Cd3Al2Se6 (R3)

Cd3Al2Se6 was derived from Zn3Al2Se6 (R3; itself a constructed crystal) by replacing Zn by Cd.

Method
r2SCAN: meta-GGA DFT (our DFT code), gave the structure
HSE06: hybrid DFT (our DFT code), at the r2SCAN geometry
PBEsol: plane-wave DFT (our DFT code), relaxed for itself
SevenNet-0: machine-learned potential, relaxed for itself

Computing times, on virtual CPUs of a shared AMD EPYC server
Method | k-points | One run
r2SCAN (our DFT code) | 4×4×4 | 81 s on 1 CPU
PBEsol (our DFT code) | 4×4×4 | 47 s on 1 CPU
r2SCAN+D4 (our DFT code) | 4×4×4 | 54 s on 1 CPU
v2-sregTM (VASP) | 4×4×4 | not given
DD-RSH-CAM (VASP) | 3×3×3 | not given
HSE06 (our DFT code) | 3×3×3 | 58 s on 2 CPUs
SevenNet-0 | n/a | under 1 s on 1 CPU
One run is the wall time to compute the 11-atom cell from scratch, at fixed geometry with those k-points, plus any analysis of its bands, orbitals and charges, which differs between methods. One run of DD-RSH-CAM (VASP) leaves out the run for its permittivity.

Structure
Trigonal, R3 (No. 146, hexagonal axes), with a = 7.266 Å, c = 20.027 Å
Al 3a (0, 0, 0.1688), 3a (0, 0, 0.5038)
Cd 9b (0.3603, 0.0325, 0.3327)
Se 3a (0, 0, 0.2879), 3a (0, 0, 0.6246), 3a (0, 0, 0.9345), 9b (0.0362, 0.3336, 0.1316)

Al has 4 Se at 2.39 to 2.43 Å; Cd has 4 Se at 2.56 to 2.70 Å.

Stability
At 0 K, r2SCAN finds no imaginary vibration at the zone centre.

Properties
Property | r2SCAN | HSE06 | PBEsol | SevenNet-0
Band gap (eV) | 1.98 | 2.40 | 1.38 | n/a
Formation energy (eV/atom) | −0.856 | n/a | −0.660 | −0.715
Volume per atom (Å³) | 27.75 | n/a | 26.95 | 28.62
Mean static permittivity | 8.9 | n/a | 9.8 | n/a
Bulk modulus (GPa) | n/a | n/a | 35 | 23
Harmonic-mean electron mass (m_e) | 0.183 | n/a | 0.148 | n/a
Harmonic-mean hole mass (m_e) | 0.76 | n/a | 0.51 | n/a
Long-wavelength refractive index | 2.37 | n/a | 2.56 | n/a
Shear modulus (GPa) | n/a | n/a | 15 | 13

In r2SCAN the gap is direct; the valence edge is mainly Se p; the conduction edge is mainly Cd s and Se s.